Relaxed surfaces of ScLuNi4B4C2 (P4/mmm)

Miller indices refer to the conventional cell with roughly a = 3.4 Å, c = 10.6 Å. A slab's termination, or an adsorbate's site, needn't be the most stable one. Unless it was free, the lattice is the bulk crystal's, which may come from another functional.

A (112) slab (20 B, 10 C, 5 Lu, 20 Ni and 5 Sc atoms), relaxed in r2SCAN:
60
Lattice="4.8113 0 0 0 11.6234 0 0 0 25.2326" pbc="T T F"
B 0 3.459 7.743
B 0 9.271 7.862
C 0 4.87 8.09
Ni 1.208 1.999 8.25
Ni 3.603 1.999 8.25
Lu 2.406 4.799 8.218
C 0 10.665 8.233
Ni 1.215 7.811 8.297
Ni 3.596 7.811 8.297
Sc 2.406 10.531 8.42
B 0 6.226 8.725
B 0 0.43 8.762
B 2.406 2.504 9.737
B 2.406 8.303 9.797
Ni 1.207 0.893 10.4
Ni 3.604 0.893 10.4
Lu 0 3.808 10.415
C 2.406 3.834 10.421
Ni 1.199 6.7 10.411
Ni 3.612 6.7 10.411
Sc 0 9.619 10.513
C 2.406 9.614 10.508
B 2.406 5.186 11.042
B 2.406 10.998 11.051
B 0 1.477 11.961
B 0 7.284 11.978
C 0 2.824 12.616
Lu 2.406 2.824 12.616
Ni 1.2 5.73 12.62
Ni 3.612 5.73 12.62
C 0 8.636 12.616
Sc 2.406 8.636 12.616
Ni 1.2 11.542 12.613
Ni 3.612 11.542 12.613
B 0 4.172 13.272
B 0 9.988 13.254
B 2.406 0.462 14.191
B 2.406 6.274 14.181
Sc 0 7.653 14.719
C 2.406 7.658 14.724
Lu 0 1.84 14.817
C 2.406 1.815 14.811
Ni 1.207 4.756 14.833
Ni 3.604 4.756 14.833
Ni 1.199 10.572 14.822
Ni 3.612 10.572 14.822
B 2.406 8.97 15.436
B 2.406 3.145 15.496
B 0 5.219 16.47
B 0 11.047 16.507
Sc 2.406 6.741 16.812
Ni 1.215 9.461 16.936
Ni 3.596 9.461 16.936
Lu 2.406 0.85 17.014
Ni 1.208 3.65 16.983
Ni 3.603 3.65 16.983
C 0 6.607 16.999
C 0 0.779 17.143
B 0 8.002 17.371
B 0 2.19 17.489

A (110) slab (20 B, 10 C, 5 Lu, 20 Ni and 5 Sc atoms), relaxed in r2SCAN with the first 20 atoms held:
60
Lattice="4.8113 0 0 0 10.5808 0 0 0 27.2682" pbc="T T F"
C 0 0 12.431
Sc 2.406 0 12.431
B 0 1.478 12.431
B 2.406 3.801 12.431
Lu 0 5.29 12.431
C 2.406 5.29 12.431
B 2.406 6.78 12.431
B 0 9.103 12.431
Ni 1.203 2.634 13.634
Ni 3.608 2.634 13.634
Ni 1.203 7.947 13.634
Ni 3.608 7.947 13.634
Sc 0 0 14.837
C 2.406 0 14.837
B 2.406 1.478 14.837
B 0 3.801 14.837
C 0 5.29 14.837
Lu 2.406 5.29 14.837
B 0 6.78 14.837
B 2.406 9.103 14.837
C 0 0 7.594
B 0 1.433 7.822
B 0 9.148 7.822
Sc 2.406 0 7.878
Ni 1.211 2.545 8.851
Ni 3.6 2.545 8.851
Ni 1.211 8.036 8.851
Ni 3.6 8.036 8.851
B 0 3.806 9.921
C 0 5.29 9.911
B 0 6.774 9.921
B 2.406 1.486 10.018
Lu 2.406 5.29 9.977
B 2.406 9.095 10.018
Sc 0 0 10.137
C 2.406 0 10.145
Ni 1.2 2.671 11.236
Ni 3.611 2.671 11.236
Ni 1.2 7.91 11.236
Ni 3.611 7.91 11.236
Ni 1.204 2.607 16.044
Ni 3.608 2.607 16.044
Ni 1.204 7.974 16.044
Ni 3.608 7.974 16.044
Sc 2.406 0 17.138
Lu 0 5.29 17.21
C 2.406 5.29 17.207
C 0 0 17.294
B 0 1.483 17.331
B 2.406 3.798 17.294
B 2.406 6.783 17.294
B 0 9.098 17.331
Ni 1.2 2.74 18.451
Ni 3.611 2.74 18.451
Ni 1.2 7.841 18.451
Ni 3.611 7.841 18.451
B 0 3.852 19.528
B 0 6.729 19.528
Lu 2.406 5.29 19.579
C 0 5.29 19.818

A (111) slab (20 B, 10 C, 5 Lu, 20 Ni and 5 Sc atoms), relaxed in r2SCAN with the first 21 atoms held:
60
Lattice="4.8113 0 0 2.4056 10.8509 0 0 0 26.7076" pbc="T T F"
C 2.406 3.559 11.466
Lu 4.811 3.559 11.466
B 2.406 5.011 11.797
Ni 1.203 0.702 12.05
Ni 3.608 0.702 12.05
B 4.811 7.276 12.312
Sc 2.406 8.718 12.639
C 4.811 8.718 12.639
B 4.811 10.159 12.967
Ni 3.608 5.883 13.228
Ni 6.014 5.883 13.228
B 4.811 1.573 13.482
Lu 2.406 3.025 13.812
C 4.811 3.025 13.812
B 4.811 4.478 14.142
Ni 1.203 0.168 14.396
Ni 3.608 0.168 14.396
B 2.406 6.743 14.657
C 2.406 8.184 14.985
Sc 4.811 8.184 14.985
B 2.406 9.625 15.313
B 4.811 8.355 7.798
C 4.811 9.81 7.868
Sc 2.406 9.72 8.196
B 2.406 0.257 8.495
Ni 3.606 7.051 8.583
Ni 6.016 7.051 8.583
C 4.811 4.107 8.937
B 4.811 2.666 8.979
Lu 2.406 4.087 9.141
B 4.811 5.565 9.302
Ni 1.198 1.25 9.653
Ni 3.613 1.25 9.653
B 2.406 7.814 9.961
C 2.406 9.245 10.394
Sc 4.811 9.238 10.39
B 2.406 10.718 10.605
Ni 3.616 6.367 10.872
Ni 6.007 6.367 10.872
B 2.406 2.111 11.086
Ni 1.21 5.35 15.579
Ni 3.601 5.35 15.579
B 2.406 1.005 15.836
Lu 4.811 2.444 16.157
C 2.406 2.457 16.162
B 2.406 3.899 16.559
Ni 3.603 10.481 16.737
Ni 6.019 10.481 16.737
B 4.811 6.126 17.076
Sc 2.406 7.711 17.246
C 4.811 7.584 17.341
B 4.811 9.025 17.629
Ni 1.215 4.708 17.907
Ni 3.596 4.708 17.907
B 4.811 0.492 18.288
Lu 2.406 1.896 18.509
C 4.811 1.939 18.642
B 4.811 3.391 18.692
Ni 3.607 9.904 18.984
Ni 6.015 9.904 18.984

A (113) slab (24 B, 12 C, 6 Lu, 24 Ni and 6 Sc atoms), relaxed in r2SCAN with the first 27 atoms held:
72
Lattice="4.8113 0 0 2.4056 12.8078 0 0 0 27.0099" pbc="T T F"
B 2.406 4.246 11.44
C 2.406 8.741 11.595
Sc 4.811 8.741 11.595
B 4.811 0.429 11.749
Ni 3.608 11.595 12.085
Ni 6.014 11.595 12.085
B 2.406 9.962 12.428
Lu 2.406 1.659 12.588
C 4.811 1.659 12.588
B 4.811 6.165 12.749
Ni 1.203 4.532 13.092
Ni 3.608 4.532 13.092
B 4.811 2.89 13.428
Sc 2.406 7.386 13.582
C 4.811 7.386 13.582
B 4.811 11.881 13.736
Ni 3.608 10.239 14.073
Ni 6.014 10.239 14.073
B 4.811 8.607 14.415
C 2.406 0.304 14.576
Lu 4.811 0.304 14.576
B 2.406 4.809 14.737
Ni 1.203 3.176 15.079
Ni 3.608 3.176 15.079
B 2.406 1.534 15.415
C 2.406 6.03 15.569
Sc 4.811 6.03 15.569
B 4.811 3.185 7.856
C 2.406 11.494 7.979
Sc 4.811 11.653 7.979
Ni 1.217 1.686 8.132
Ni 3.595 1.686 8.132
B 4.811 0.123 8.255
C 4.811 4.496 8.466
Lu 2.406 4.413 8.622
B 4.811 8.781 8.942
Ni 3.601 7.289 9.17
Ni 6.021 7.289 9.17
B 4.811 5.674 9.378
Sc 2.406 9.967 9.542
C 4.811 10.082 9.608
B 2.406 1.816 9.714
Ni 1.197 0.15 10.066
Ni 3.615 0.15 10.066
B 4.811 11.322 10.466
C 2.406 3.025 10.601
Lu 4.811 2.998 10.579
B 2.406 7.543 10.723
Ni 1.2 5.861 11.089
Ni 3.611 5.861 11.089
B 2.406 10.506 15.726
Ni 3.613 8.895 16.084
Ni 6.009 8.895 16.084
B 2.406 7.211 16.464
C 2.406 11.728 16.56
Lu 4.811 11.743 16.568
B 4.811 3.455 16.759
Ni 1.198 1.84 17.077
Ni 3.614 1.84 17.077
B 4.811 0.131 17.443
Sc 2.406 4.675 17.491
C 4.811 4.694 17.559
B 4.811 9.082 17.822
Ni 3.595 7.468 18.015
Ni 6.028 7.468 18.015
B 4.811 5.97 18.224
Lu 2.406 10.386 18.549
B 2.406 1.754 18.563
C 4.811 10.298 18.688
Ni 1.189 0.337 19.023
Ni 3.623 0.337 19.023
B 4.811 11.632 19.25
